Relaxed structures from a DFT study of the etch step (*N)2Si(OH)2 + HCOOH(g) → (*N)Si(OCHO)(OH)2 + *NH (HCOOH breaking the Si-N back bond; once the site has reacted with 1 H2O; the site also has a dative bond to *NH2) on β-Si3N4(0001) with 6.0 NH2 and 6.0 NH per nm²

They can include metastable forms and reference structures, such as a clean host or a free molecule. Learned potentials proposed many of the starting structures, and made any amorphous part.

A slab (CH48N68O4Si45), relaxed in r2SCAN+rVV10 with the first 60 atoms held:
166
Lattice="13.1581 0 0 -6.5791 11.3953 0 0 0 25" pbc="T T F"
H 10.907 0.976 6
H 6.859 1.361 6
H 1.971 1.461 6
H 4.328 4.775 6
H 0.28 5.159 6
H 8.55 5.26 6
H -2.251 8.573 6
H 6.859 8.958 6
H 1.971 9.058 6
H 4.546 1.866 6.36
H -0.657 2.727 6.36
H 9.269 3.005 6.359
H -2.033 5.664 6.36
H 5.922 6.525 6.36
H 2.689 6.803 6.359
H 4.546 9.463 6.36
H -0.657 10.323 6.36
H -3.89 10.602 6.359
N 8.772 0 7.197
Si 10.487 0.212 7.197
Si 7.731 1.379 7.197
Si 1.52 2.207 7.197
N -0.203 2.392 7.197
N 4.609 2.426 7.197
N 8.752 2.779 7.197
N 2.193 3.798 7.197
Si 3.908 4.011 7.197
Si 1.152 5.177 7.197
Si 8.099 6.006 7.197
N -1.97 6.225 7.197
N 6.376 6.191 7.197
N 2.173 6.577 7.197
N -4.386 7.597 7.197
Si -2.672 7.809 7.197
Si 7.731 8.975 7.197
Si 1.52 9.804 7.197
N -0.203 9.989 7.197
N 4.609 10.023 7.197
N -4.406 10.375 7.197
N 4.386 0 8.649
N 10.985 1.02 8.649
N 1.97 1.372 8.649
N 6.783 1.406 8.649
Si 5.059 1.591 8.649
Si -1.152 2.42 8.649
Si 9.251 3.586 8.649
N -2.193 3.799 8.649
N 4.406 4.818 8.649
N 0.203 5.205 8.649
N 8.549 5.171 8.649
Si -1.52 5.389 8.649
Si 5.427 6.218 8.649
Si 2.672 7.384 8.649
N 4.386 7.597 8.649
N -2.173 8.617 8.649
N 1.97 8.969 8.649
N 6.782 9.003 8.649
Si 5.059 9.188 8.649
Si -1.152 10.017 8.649
Si -3.908 11.183 8.649
Si 10.506 0.196 10.11
Si 7.742 1.378 10.096
Si 1.516 2.191 10.145
N -0.22 2.403 10.106
N 4.618 2.414 10.089
N 8.754 2.785 10.087
N 2.19 3.785 10.125
Si 3.907 3.997 10.099
Si 1.16 5.177 10.099
Si 8.073 6.009 10.1
N -1.963 6.223 10.083
N 6.35 6.183 10.099
N 2.176 6.585 10.089
N 8.768 7.596 10.13
Si -2.67 7.803 10.098
Si 7.739 8.99 10.099
Si 1.51 9.799 10.104
N -0.215 9.99 10.093
N 4.628 10.009 10.099
N -4.391 10.385 10.093
N 2.207 11.39 10.135
N 6.806 1.403 11.547
Si 5.087 1.596 11.548
Si -1.22 2.449 11.506
Si 9.215 3.61 11.539
N 0.209 5.198 11.549
Si -1.505 5.403 11.534
N 4.391 0.006 11.643
N 11.015 1 11.583
N 1.908 1.35 11.619
N 10.925 3.828 11.593
N 4.367 4.8 11.556
N 8.504 5.173 11.553
Si 5.396 6.183 11.561
Si 2.667 7.386 11.552
N 4.385 7.588 11.642
N -2.166 8.597 11.554
N 1.949 8.961 11.557
N 6.801 9.013 11.557
Si 5.079 9.169 11.556
Si -1.162 10.008 11.553
Si -3.906 11.197 11.556
N 4.623 2.483 12.915
N 8.753 2.718 12.921
N -2.025 6.242 12.921
N 6.406 6.203 12.942
N 2.186 6.492 12.923
N -0.158 10.014 12.937
N 4.553 10.022 12.936
N -4.341 10.255 12.93
Si 10.479 0.193 13.041
Si 7.723 1.354 13.015
N -0.303 2.654 13.02
Si 3.822 3.988 13.01
Si 1.163 5.133 13.017
Si 8.096 5.985 13.024
Si -2.68 7.81 13.011
Si 7.734 8.914 13.01
Si 1.536 9.795 13.02
Si 1.449 2.007 13.225
N 2.111 3.702 13.164
N 8.777 7.562 13.185
N 2.192 11.39 13.177
H -0.434 3.616 13.37
H 4.262 1.852 13.625
H -2.421 5.605 13.609
H 2.934 6.449 13.616
H 6.052 6.856 13.639
H 4.129 9.386 13.61
H -3.563 10.163 13.585
H -0.497 10.692 13.619
H -0.878 2.124 13.695
H 9.447 2.805 13.655
H -5.509 11.258 13.729
O 0.543 0.67 13.876
N 6.739 1.298 14.431
N 4.258 4.909 14.408
N 0.135 5.129 14.39
N 8.651 5.147 14.434
N -2.236 8.707 14.423
N 6.734 8.885 14.413
N 2.098 8.958 14.419
N 10.995 1.014 14.474
O 2.626 1.651 14.509
H 5.243 5.094 14.531
H -1.255 8.913 14.544
H 6.067 9.636 14.526
H 6.086 2.049 14.599
H 8.241 4.243 14.62
H -0.518 5.877 14.555
H 1.798 8.005 14.565
H 11.905 0.743 14.834
H 2.345 0.826 14.918
H 10.32 1.132 15.214
H 0.385 4.608 15.219
H 7.201 1.001 15.278
H 3.842 4.586 15.271
H 8.637 5.718 15.269
H -2.65 8.368 15.281
H 7.224 8.697 15.276
H 2.095 9.489 15.278
H 2.748 2.567 15.744
O 2.906 3.056 16.634
O 0.659 3.209 16.702
C 1.756 3.381 17.186
H 1.908 3.85 18.171

A slab (CH48N68O4Si45), relaxed in r2SCAN+rVV10 with the first 60 atoms held:
166
Lattice="13.1581 0 0 -6.5791 11.3953 0 0 0 25" pbc="T T F"
H 10.907 0.976 6
H 6.859 1.361 6
H 1.971 1.461 6
H 4.328 4.775 6
H 0.28 5.159 6
H 8.55 5.26 6
H -2.251 8.573 6
H 6.859 8.958 6
H 1.971 9.058 6
H 4.546 1.866 6.36
H -0.657 2.727 6.36
H 9.269 3.005 6.359
H -2.033 5.664 6.36
H 5.922 6.525 6.36
H 2.689 6.803 6.359
H 4.546 9.463 6.36
H -0.657 10.323 6.36
H -3.89 10.602 6.359
N 8.772 0 7.197
Si 10.487 0.212 7.197
Si 7.731 1.379 7.197
Si 1.52 2.207 7.197
N -0.203 2.392 7.197
N 4.609 2.426 7.197
N 8.752 2.779 7.197
N 2.193 3.798 7.197
Si 3.908 4.011 7.197
Si 1.152 5.177 7.197
Si 8.099 6.006 7.197
N -1.97 6.225 7.197
N 6.376 6.191 7.197
N 2.173 6.577 7.197
N -4.386 7.597 7.197
Si -2.672 7.809 7.197
Si 7.731 8.975 7.197
Si 1.52 9.804 7.197
N -0.203 9.989 7.197
N 4.609 10.023 7.197
N -4.406 10.375 7.197
N 4.386 0 8.649
N 10.985 1.02 8.649
N 1.97 1.372 8.649
N 6.783 1.406 8.649
Si 5.059 1.591 8.649
Si -1.152 2.42 8.649
Si 9.251 3.586 8.649
N -2.193 3.799 8.649
N 4.406 4.818 8.649
N 0.203 5.205 8.649
N 8.549 5.171 8.649
Si -1.52 5.389 8.649
Si 5.427 6.218 8.649
Si 2.672 7.384 8.649
N 4.386 7.597 8.649
N -2.173 8.617 8.649
N 1.97 8.969 8.649
N 6.782 9.003 8.649
Si 5.059 9.188 8.649
Si -1.152 10.017 8.649
Si -3.908 11.183 8.649
Si 10.506 0.195 10.108
Si 7.745 1.376 10.094
Si 1.514 2.189 10.143
N -0.22 2.405 10.102
N 4.621 2.418 10.088
N 8.754 2.786 10.088
N 2.19 3.784 10.131
Si 3.907 3.999 10.101
Si 1.16 5.175 10.099
Si 8.074 6.01 10.1
N -1.96 6.224 10.085
N 6.35 6.183 10.101
N 2.174 6.584 10.089
N 8.768 7.597 10.128
Si -2.67 7.805 10.099
Si 7.74 8.99 10.101
Si 1.509 9.798 10.104
N -0.215 9.99 10.093
N 4.629 10.01 10.098
N -4.388 10.383 10.093
N 2.209 11.388 10.132
N 6.811 1.396 11.543
Si 5.096 1.6 11.545
Si -1.222 2.452 11.5
Si 9.211 3.614 11.541
Si -1.507 5.405 11.538
N 4.394 0.012 11.645
N 11.014 1.002 11.58
N 1.904 1.342 11.611
N 10.923 3.83 11.596
N 4.358 4.811 11.557
N 0.21 5.189 11.553
N 8.505 5.179 11.555
Si 5.397 6.188 11.564
Si 2.669 7.385 11.551
N 4.386 7.592 11.644
N -2.164 8.597 11.554
N 1.948 8.958 11.556
N 6.802 9.02 11.561
Si 5.081 9.173 11.556
Si -1.162 10.008 11.554
Si -3.904 11.193 11.559
N 4.669 2.509 12.908
N 8.747 2.721 12.923
N -2.011 6.247 12.93
N 6.403 6.203 12.949
N 2.192 6.482 12.921
N -0.157 10.01 12.937
N 4.549 10.025 12.935
N -4.331 10.269 12.942
Si 10.473 0.197 13.035
Si 7.722 1.354 13.013
N -0.291 2.643 12.999
Si 3.833 3.987 13.012
Si 1.172 5.119 13.01
Si 8.097 5.998 13.026
Si -2.678 7.814 13.019
Si 7.737 8.935 13.018
Si 1.535 9.794 13.017
Si 1.477 1.983 13.222
N 2.119 3.687 13.191
N 8.778 7.575 13.177
N 2.19 11.388 13.172
H -0.423 3.594 13.368
H 4.291 1.89 13.624
H -2.411 5.613 13.619
H 2.941 6.442 13.613
H 6.059 6.862 13.647
H 4.111 9.39 13.602
H -3.532 10.13 13.564
H -0.499 10.681 13.622
H -0.861 2.106 13.67
H 9.435 2.813 13.661
O 0.531 0.719 13.949
H -5.532 11.296 13.983
N 6.743 1.289 14.432
O 2.727 1.566 14.413
N 4.245 4.906 14.424
N 0.141 5.113 14.4
N 8.66 5.161 14.435
N -2.243 8.713 14.419
N 6.737 8.908 14.422
N 2.103 8.957 14.414
N 10.974 1.023 14.473
H 6.03 9.63 14.464
H 2.717 0.615 14.599
H 6.092 2.04 14.611
H 8.24 4.263 14.629
H 5.226 5.097 14.573
H -0.48 5.894 14.552
H 1.804 8.003 14.556
H -1.279 8.942 14.599
H 11.883 0.751 14.837
H 10.286 1.111 15.205
H 7.202 0.974 15.274
H 3.809 4.564 15.27
H 0.565 4.784 15.256
H 8.654 5.74 15.264
H -2.785 8.591 15.261
H 7.272 8.901 15.283
H 2.098 9.484 15.275
H 2.211 1.726 15.912
O -4.348 10.814 16.337
O 1.885 1.586 16.865
C 1.869 0.292 17.101
H 1.48 0.077 18.107

A slab (CH48N68O4Si45), relaxed in r2SCAN+rVV10 with the first 60 atoms held:
166
Lattice="13.1581 0 0 -6.5791 11.3953 0 0 0 25" pbc="T T F"
H 10.907 0.976 6
H 6.859 1.361 6
H 1.971 1.461 6
H 4.328 4.775 6
H 0.28 5.159 6
H 8.55 5.26 6
H -2.251 8.573 6
H 6.859 8.958 6
H 1.971 9.058 6
H 4.546 1.866 6.36
H -0.657 2.727 6.36
H 9.269 3.005 6.359
H -2.033 5.664 6.36
H 5.922 6.525 6.36
H 2.689 6.803 6.359
H 4.546 9.463 6.36
H -0.657 10.323 6.36
H -3.89 10.602 6.359
N 8.772 0 7.197
Si 10.487 0.212 7.197
Si 7.731 1.379 7.197
Si 1.52 2.207 7.197
N -0.203 2.392 7.197
N 4.609 2.426 7.197
N 8.752 2.779 7.197
N 2.193 3.798 7.197
Si 3.908 4.011 7.197
Si 1.152 5.177 7.197
Si 8.099 6.006 7.197
N -1.97 6.225 7.197
N 6.376 6.191 7.197
N 2.173 6.577 7.197
N -4.386 7.597 7.197
Si -2.672 7.809 7.197
Si 7.731 8.975 7.197
Si 1.52 9.804 7.197
N -0.203 9.989 7.197
N 4.609 10.023 7.197
N -4.406 10.375 7.197
N 4.386 0 8.649
N 10.985 1.02 8.649
N 1.97 1.372 8.649
N 6.783 1.406 8.649
Si 5.059 1.591 8.649
Si -1.152 2.42 8.649
Si 9.251 3.586 8.649
N -2.193 3.799 8.649
N 4.406 4.818 8.649
N 0.203 5.205 8.649
N 8.549 5.171 8.649
Si -1.52 5.389 8.649
Si 5.427 6.218 8.649
Si 2.672 7.384 8.649
N 4.386 7.597 8.649
N -2.173 8.617 8.649
N 1.97 8.969 8.649
N 6.782 9.003 8.649
Si 5.059 9.188 8.649
Si -1.152 10.017 8.649
Si -3.908 11.183 8.649
Si 10.494 0.191 10.095
Si 7.744 1.373 10.093
N -0.215 2.396 10.086
N 4.629 2.423 10.088
N 8.768 2.78 10.094
N 2.193 3.784 10.121
Si 3.905 3.998 10.093
Si 1.164 5.168 10.095
Si 8.09 6.017 10.096
N -1.954 6.221 10.093
N 6.365 6.193 10.091
N 2.168 6.587 10.092
N -4.385 7.604 10.121
Si -2.665 7.808 10.108
Si 7.742 8.999 10.099
Si 1.495 9.798 10.101
N -0.226 9.989 10.1
N 4.62 10.008 10.095
N -4.406 10.407 10.115
N 2.202 11.383 10.121
Si 1.52 2.185 10.161
N 6.816 1.377 11.54
Si 5.1 1.605 11.547
Si -1.197 2.422 11.485
Si 9.24 3.608 11.542
N 4.365 4.84 11.526
N 8.542 5.182 11.547
Si -1.494 5.399 11.548
Si 5.405 6.204 11.534
N 6.779 8.972 11.543
Si 5.07 9.167 11.545
N 4.378 0.027 11.649
N 11.001 0.992 11.564
N -2.199 3.812 11.628
N 0.223 5.168 11.556
Si 2.654 7.39 11.552
N -2.182 8.607 11.564
N 1.941 8.966 11.556
Si -1.189 10.021 11.561
Si -3.936 11.233 11.603
N 1.909 1.396 11.654
N 4.373 7.592 11.651
N -0.212 2.435 12.946
N 4.754 2.56 12.911
N 8.75 2.72 12.917
N 6.415 6.153 12.915
N -1.992 6.267 12.927
N 2.163 6.518 12.942
N -0.178 10.014 12.945
N 4.544 10.013 12.946
N -4.472 10.29 12.93
Si 10.459 0.192 13.014
Si 7.719 1.36 13.015
Si 3.921 4.035 12.993
Si 1.18 5.125 13.006
Si 8.11 5.99 13.014
Si -2.684 7.832 13.048
Si 7.719 8.915 12.999
Si 1.51 9.8 13.011
N 2.222 3.771 13.178
N 8.767 7.567 13.158
N 2.185 11.387 13.155
Si 1.641 2.131 13.351
H -0.412 3.322 13.439
H 3.988 9.39 13.541
H -0.728 1.767 13.565
H 4.32 1.918 13.589
H 2.92 6.492 13.624
H -0.524 10.677 13.636
H -2.304 5.637 13.66
H 5.931 6.543 13.713
H 9.169 3.086 13.761
H -4.05 10.607 13.792
O 2.901 1.188 14.006
H 5.78 9.163 14.294
N 11.125 0.942 14.437
N 4.325 4.934 14.437
N 0.142 5.019 14.394
N 2.106 8.978 14.413
N 6.785 1.306 14.455
N 8.603 5.17 14.463
N -2.215 8.514 14.543
N 6.752 8.922 14.469
H 6.079 1.998 14.645
H -0.468 5.804 14.58
H 1.778 8.034 14.565
H -1.274 8.874 14.608
H 5.296 4.897 14.717
H 8.033 4.408 14.803
H 2.734 0.978 14.933
H 10.548 1.568 14.979
O 1.026 2.038 15.004
H 6.808 8.055 14.988
H -2.855 9.113 15.048
H 11.658 0.343 15.056
H 0.17 2.425 15.19
H 3.744 4.64 15.213
H 0.632 4.728 15.23
H 8.863 5.788 15.22
H 7.215 0.93 15.285
H 2.065 9.521 15.265
H 6.946 10.003 15.597
O -4.08 10.847 16.212
O 6.843 10.69 16.381
C -5.144 11.178 16.701
H 1.361 0.535 17.5

A slab (CH48N68O4Si45), relaxed in r2SCAN+rVV10 with the first 60 atoms held:
166
Lattice="13.1581 0 0 -6.5791 11.3953 0 0 0 25" pbc="T T F"
H 10.907 0.976 6
H 6.859 1.361 6
H 1.971 1.461 6
H 4.328 4.775 6
H 0.28 5.159 6
H 8.55 5.26 6
H -2.251 8.573 6
H 6.859 8.958 6
H 1.971 9.058 6
H 4.546 1.866 6.36
H -0.657 2.727 6.36
H 9.269 3.005 6.359
H -2.033 5.664 6.36
H 5.922 6.525 6.36
H 2.689 6.803 6.359
H 4.546 9.463 6.36
H -0.657 10.323 6.36
H -3.89 10.602 6.359
N 8.772 0 7.197
Si 10.487 0.212 7.197
Si 7.731 1.379 7.197
Si 1.52 2.207 7.197
N -0.203 2.392 7.197
N 4.609 2.426 7.197
N 8.752 2.779 7.197
N 2.193 3.798 7.197
Si 3.908 4.011 7.197
Si 1.152 5.177 7.197
Si 8.099 6.006 7.197
N -1.97 6.225 7.197
N 6.376 6.191 7.197
N 2.173 6.577 7.197
N -4.386 7.597 7.197
Si -2.672 7.809 7.197
Si 7.731 8.975 7.197
Si 1.52 9.804 7.197
N -0.203 9.989 7.197
N 4.609 10.023 7.197
N -4.406 10.375 7.197
N 4.386 0 8.649
N 10.985 1.02 8.649
N 1.97 1.372 8.649
N 6.783 1.406 8.649
Si 5.059 1.591 8.649
Si -1.152 2.42 8.649
Si 9.251 3.586 8.649
N -2.193 3.799 8.649
N 4.406 4.818 8.649
N 0.203 5.205 8.649
N 8.549 5.171 8.649
Si -1.52 5.389 8.649
Si 5.427 6.218 8.649
Si 2.672 7.384 8.649
N 4.386 7.597 8.649
N -2.173 8.617 8.649
N 1.97 8.969 8.649
N 6.782 9.003 8.649
Si 5.059 9.188 8.649
Si -1.152 10.017 8.649
Si -3.908 11.183 8.649
Si 10.506 0.195 10.108
Si 7.744 1.376 10.094
Si 1.514 2.189 10.143
N -0.22 2.405 10.102
N 4.621 2.417 10.088
N 8.754 2.786 10.088
N 2.19 3.784 10.131
Si 3.908 3.999 10.101
Si 1.16 5.175 10.099
Si 8.074 6.01 10.1
N -1.96 6.224 10.085
N 6.35 6.183 10.101
N 2.175 6.584 10.089
N 8.768 7.597 10.128
Si -2.67 7.805 10.1
Si 7.74 8.99 10.101
Si 1.509 9.798 10.104
N -0.215 9.989 10.093
N 4.629 10.01 10.099
N -4.388 10.383 10.093
N 2.209 11.388 10.133
N 6.811 1.395 11.543
Si 5.095 1.599 11.545
Si -1.222 2.452 11.5
Si 9.211 3.614 11.54
Si -1.506 5.405 11.538
N 4.394 0.011 11.645
N 11.014 1.002 11.579
N 1.904 1.342 11.612
N 10.923 3.83 11.596
N 4.359 4.81 11.557
N 0.21 5.189 11.552
N 8.505 5.179 11.555
Si 5.397 6.187 11.565
Si 2.67 7.385 11.551
N 4.386 7.592 11.645
N -2.165 8.596 11.555
N 1.949 8.958 11.555
N 6.802 9.019 11.561
Si 5.081 9.174 11.558
Si -1.162 10.007 11.555
Si -3.904 11.193 11.558
N 4.668 2.507 12.908
N 8.745 2.72 12.92
N -2.011 6.247 12.929
N 6.404 6.202 12.95
N 2.192 6.481 12.921
N -0.156 10.009 12.936
N 4.552 10.028 12.937
N -4.332 10.268 12.94
Si 10.474 0.2 13.036
Si 7.721 1.353 13.013
N -0.292 2.643 13
Si 3.833 3.987 13.012
Si 1.172 5.119 13.009
Si 8.099 5.996 13.026
Si -2.677 7.814 13.021
Si 7.737 8.933 13.017
Si 1.536 9.794 13.017
Si 1.476 1.983 13.223
N 2.119 3.687 13.192
N 8.778 7.573 13.179
N 2.19 11.389 13.172
H -0.424 3.595 13.368
H 4.286 1.889 13.623
H -2.406 5.613 13.621
H 2.942 6.442 13.613
H 6.06 6.862 13.646
H 4.117 9.393 13.606
H -3.533 10.131 13.563
H -0.498 10.682 13.621
H -0.863 2.107 13.67
H 9.425 2.827 13.665
O 0.531 0.715 13.946
H -5.532 11.29 13.965
N 6.742 1.288 14.432
O 2.726 1.563 14.413
N 4.245 4.904 14.425
N 0.139 5.116 14.399
N 8.661 5.155 14.434
N -2.243 8.708 14.421
N 6.739 8.905 14.423
N 2.105 8.957 14.414
N 10.975 1.029 14.471
H -0.478 5.9 14.549
H 6.04 9.635 14.478
H 2.724 0.608 14.583
H 6.09 2.037 14.612
H 8.227 4.265 14.634
H 5.225 5.096 14.575
H 1.803 8.004 14.558
H -1.284 8.952 14.605
H 11.877 0.755 14.848
H 10.282 1.147 15.194
H 7.197 0.966 15.273
H 3.806 4.564 15.27
H 0.563 4.789 15.254
H 8.667 5.738 15.261
H -2.807 8.635 15.253
H 7.277 8.876 15.281
H 2.107 9.485 15.273
H 2.261 1.678 15.933
O -4.22 10.754 16.288
O 1.997 1.5 16.899
C 2.034 0.202 17.1
H -4.852 11.345 18.127

A slab (CH48N68O4Si45), relaxed in r2SCAN+rVV10 with the first 60 atoms held:
166
Lattice="13.1581 0 0 -6.5791 11.3953 0 0 0 25" pbc="T T F"
H 10.907 0.976 6
H 6.859 1.361 6
H 1.971 1.461 6
H 4.328 4.775 6
H 0.28 5.159 6
H 8.55 5.26 6
H -2.251 8.573 6
H 6.859 8.958 6
H 1.971 9.058 6
H 4.546 1.866 6.36
H -0.657 2.727 6.36
H 9.269 3.005 6.359
H -2.033 5.664 6.36
H 5.922 6.525 6.36
H 2.689 6.803 6.359
H 4.546 9.463 6.36
H -0.657 10.323 6.36
H -3.89 10.602 6.359
N 8.772 0 7.197
Si 10.487 0.212 7.197
Si 7.731 1.379 7.197
Si 1.52 2.207 7.197
N -0.203 2.392 7.197
N 4.609 2.426 7.197
N 8.752 2.779 7.197
N 2.193 3.798 7.197
Si 3.908 4.011 7.197
Si 1.152 5.177 7.197
Si 8.099 6.006 7.197
N -1.97 6.225 7.197
N 6.376 6.191 7.197
N 2.173 6.577 7.197
N -4.386 7.597 7.197
Si -2.672 7.809 7.197
Si 7.731 8.975 7.197
Si 1.52 9.804 7.197
N -0.203 9.989 7.197
N 4.609 10.023 7.197
N -4.406 10.375 7.197
N 4.386 0 8.649
N 10.985 1.02 8.649
N 1.97 1.372 8.649
N 6.783 1.406 8.649
Si 5.059 1.591 8.649
Si -1.152 2.42 8.649
Si 9.251 3.586 8.649
N -2.193 3.799 8.649
N 4.406 4.818 8.649
N 0.203 5.205 8.649
N 8.549 5.171 8.649
Si -1.52 5.389 8.649
Si 5.427 6.218 8.649
Si 2.672 7.384 8.649
N 4.386 7.597 8.649
N -2.173 8.617 8.649
N 1.97 8.969 8.649
N 6.782 9.003 8.649
Si 5.059 9.188 8.649
Si -1.152 10.017 8.649
Si -3.908 11.183 8.649
N 8.79 0.01 10.148
Si 10.515 0.209 10.123
Si 7.736 1.391 10.108
Si 1.505 2.209 10.09
N -0.221 2.409 10.119
N 4.633 2.417 10.093
N 8.758 2.791 10.093
Si 3.914 3.995 10.116
Si 1.158 5.186 10.114
Si 8.07 5.998 10.104
N -1.957 6.228 10.078
N 6.342 6.157 10.108
N 2.179 6.588 10.087
N 8.763 7.584 10.121
Si -2.676 7.802 10.098
Si 7.738 8.972 10.096
Si 1.52 9.81 10.103
N -0.206 9.986 10.09
N 4.627 10.015 10.098
N -4.384 10.356 10.077
N 2.191 3.793 10.154
N 1.988 1.312 11.448
Si 9.237 3.619 11.541
Si -1.506 5.409 11.529
Si 2.689 7.402 11.534
Si 5.09 9.168 11.547
Si -1.15 9.986 11.549
Si -3.87 11.162 11.513
N 11.048 0.999 11.61
N 6.802 1.43 11.572
Si 5.078 1.584 11.553
Si -1.169 2.451 11.57
N -2.208 3.827 11.588
N 4.357 4.767 11.607
N 0.216 5.216 11.575
N 8.517 5.181 11.558
Si 5.393 6.164 11.578
N 4.403 7.586 11.624
N -2.184 8.602 11.553
N 1.964 8.973 11.554
N 6.808 9.024 11.555
N -2.163 11.378 11.636
H 2.342 1.959 12.145
N 4.434 2.404 12.911
N 8.772 2.726 12.916
N 6.413 6.201 12.949
N -2.057 6.253 12.894
N 2.241 6.497 12.889
N -0.145 9.994 12.932
N 4.57 10.015 12.932
N -4.391 10.337 12.93
Si 7.742 1.372 13.041
Si 8.109 6.015 13.025
Si -2.694 7.822 13.03
Si 7.724 8.965 13.024
Si 1.55 9.792 13.027
Si 10.481 0.178 13.052
Si 3.79 3.985 13.088
Si 1.127 5.236 13.079
N -0.402 2.706 13.203
N 8.761 7.608 13.167
N 2.195 11.39 13.181
H -0.715 3.654 13.425
N 2.056 3.78 13.391
H 4.155 1.72 13.613
H -2.395 5.629 13.621
H 2.939 6.524 13.628
H 6.055 6.849 13.648
H 4.198 9.374 13.63
H 1.397 0.248 13.69
H 9.351 2.929 13.72
H -3.702 10.44 13.673
H -0.573 10.553 13.662
H -1.057 2.151 13.799
O 1.022 0.904 14.321
Si 1.24 2.52 14.324
N 8.665 5.189 14.44
H -0.53 6.246 14.434
N 6.743 8.912 14.438
N 2.09 8.956 14.431
N 11.03 0.923 14.512
N 6.865 1.504 14.507
H 6.055 2.109 14.504
N 4.336 4.871 14.457
H 5.325 5.052 14.548
N 0.199 5.552 14.469
N -2.165 8.494 14.515
H 1.743 8.025 14.62
H -1.197 8.768 14.586
H 6.122 9.688 14.611
H 8.191 4.339 14.713
H 11.92 0.645 14.908
O 3.813 0.438 15.105
H 6.685 0.693 15.078
H -2.742 9.121 15.055
H 10.355 1.134 15.231
H 0.074 4.866 15.199
H 8.796 5.793 15.24
H 3.92 4.574 15.329
H 7.253 8.669 15.276
H 2.145 9.508 15.275
O 2.721 2.369 15.512
O 0.327 3.051 15.62
C 3.454 1.357 15.834
H 0.845 3.011 16.426
H 3.8 1.393 16.884

A slab (CH48N68O4Si45), relaxed in r2SCAN+rVV10 with the first 60 atoms held:
166
Lattice="13.1581 0 0 -6.5791 11.3953 0 0 0 25" pbc="T T F"
H 10.907 0.976 6
H 6.859 1.361 6
H 1.971 1.461 6
H 4.328 4.775 6
H 0.28 5.159 6
H 8.55 5.26 6
H -2.251 8.573 6
H 6.859 8.958 6
H 1.971 9.058 6
H 4.546 1.866 6.36
H -0.657 2.727 6.36
H 9.269 3.005 6.359
H -2.033 5.664 6.36
H 5.922 6.525 6.36
H 2.689 6.803 6.359
H 4.546 9.463 6.36
H -0.657 10.323 6.36
H -3.89 10.602 6.359
N 8.772 0 7.197
Si 10.487 0.212 7.197
Si 7.731 1.379 7.197
Si 1.52 2.207 7.197
N -0.203 2.392 7.197
N 4.609 2.426 7.197
N 8.752 2.779 7.197
N 2.193 3.798 7.197
Si 3.908 4.011 7.197
Si 1.152 5.177 7.197
Si 8.099 6.006 7.197
N -1.97 6.225 7.197
N 6.376 6.191 7.197
N 2.173 6.577 7.197
N -4.386 7.597 7.197
Si -2.672 7.809 7.197
Si 7.731 8.975 7.197
Si 1.52 9.804 7.197
N -0.203 9.989 7.197
N 4.609 10.023 7.197
N -4.406 10.375 7.197
N 4.386 0 8.649
N 10.985 1.02 8.649
N 1.97 1.372 8.649
N 6.783 1.406 8.649
Si 5.059 1.591 8.649
Si -1.152 2.42 8.649
Si 9.251 3.586 8.649
N -2.193 3.799 8.649
N 4.406 4.818 8.649
N 0.203 5.205 8.649
N 8.549 5.171 8.649
Si -1.52 5.389 8.649
Si 5.427 6.218 8.649
Si 2.672 7.384 8.649
N 4.386 7.597 8.649
N -2.173 8.617 8.649
N 1.97 8.969 8.649
N 6.782 9.003 8.649
Si 5.059 9.188 8.649
Si -1.152 10.017 8.649
Si -3.908 11.183 8.649
N 8.79 0.01 10.147
Si 10.515 0.209 10.122
Si 7.736 1.391 10.108
Si 1.505 2.209 10.09
N -0.22 2.409 10.118
N 4.632 2.417 10.093
N 8.758 2.791 10.093
Si 3.914 3.995 10.116
Si 1.158 5.186 10.114
Si 8.07 5.998 10.104
N -1.956 6.228 10.078
N 6.342 6.158 10.108
N 2.179 6.588 10.087
N 8.763 7.584 10.121
Si -2.677 7.802 10.098
Si 7.738 8.972 10.097
Si 1.52 9.81 10.103
N -0.206 9.984 10.09
N 4.627 10.015 10.099
N -4.385 10.356 10.077
N 2.191 3.793 10.154
N 1.988 1.312 11.449
Si 9.238 3.618 11.541
Si -1.506 5.41 11.529
Si 2.689 7.403 11.534
Si 5.09 9.17 11.549
Si -1.15 9.985 11.548
Si -3.869 11.161 11.513
N 11.047 1 11.609
N 6.801 1.43 11.57
Si 5.078 1.584 11.553
Si -1.169 2.451 11.568
N -2.208 3.827 11.588
N 4.357 4.768 11.607
N 0.216 5.216 11.576
N 8.517 5.181 11.558
Si 5.394 6.165 11.578
N 4.404 7.587 11.626
N -2.184 8.602 11.553
N 1.965 8.974 11.553
N 6.808 9.023 11.556
N -2.163 11.378 11.635
H 2.347 1.959 12.143
N 4.435 2.405 12.91
N 8.772 2.725 12.914
N 6.414 6.2 12.949
N -2.057 6.252 12.895
N 2.241 6.497 12.889
N -0.145 9.993 12.93
N 4.573 10.02 12.935
N -4.392 10.336 12.929
Si 7.74 1.372 13.04
Si 8.11 6.012 13.026
Si -2.694 7.822 13.032
Si 7.724 8.964 13.024
Si 1.55 9.792 13.027
Si 10.479 0.182 13.053
Si 3.791 3.985 13.087
Si 1.128 5.236 13.079
N -0.399 2.705 13.199
N 8.761 7.606 13.168
N 2.193 11.39 13.179
H -0.708 3.655 13.42
N 2.057 3.78 13.391
H 4.158 1.721 13.614
H -2.396 5.627 13.621
H 2.94 6.524 13.628
H 6.056 6.848 13.649
H 4.2 9.379 13.633
H 1.385 0.249 13.68
H 9.346 2.934 13.72
H -3.715 10.455 13.679
H -0.578 10.538 13.668
H -1.056 2.153 13.794
O 1.023 0.902 14.32
Si 1.24 2.518 14.321
N 8.666 5.182 14.44
H -0.532 6.242 14.432
N 6.745 8.913 14.439
N 2.089 8.955 14.431
N 11.021 0.936 14.511
N 6.864 1.508 14.507
H 6.056 2.116 14.501
N 4.336 4.87 14.458
H 5.325 5.051 14.548
N 0.2 5.552 14.469
N -2.16 8.488 14.518
H 1.745 8.023 14.616
H -1.185 8.741 14.587
H 6.125 9.69 14.612
H 8.185 4.337 14.716
H 11.904 0.659 14.924
H -2.72 9.145 15.041
O 3.813 0.432 15.101
H 6.676 0.697 15.074
H 10.343 1.186 15.214
H 0.074 4.865 15.198
H 8.805 5.786 15.239
H 3.922 4.569 15.329
H 7.255 8.67 15.277
H 2.139 9.506 15.276
O 2.721 2.364 15.51
O 0.327 3.049 15.617
C 3.449 1.348 15.833
H 0.847 3.01 16.423
H 3.787 1.377 16.886
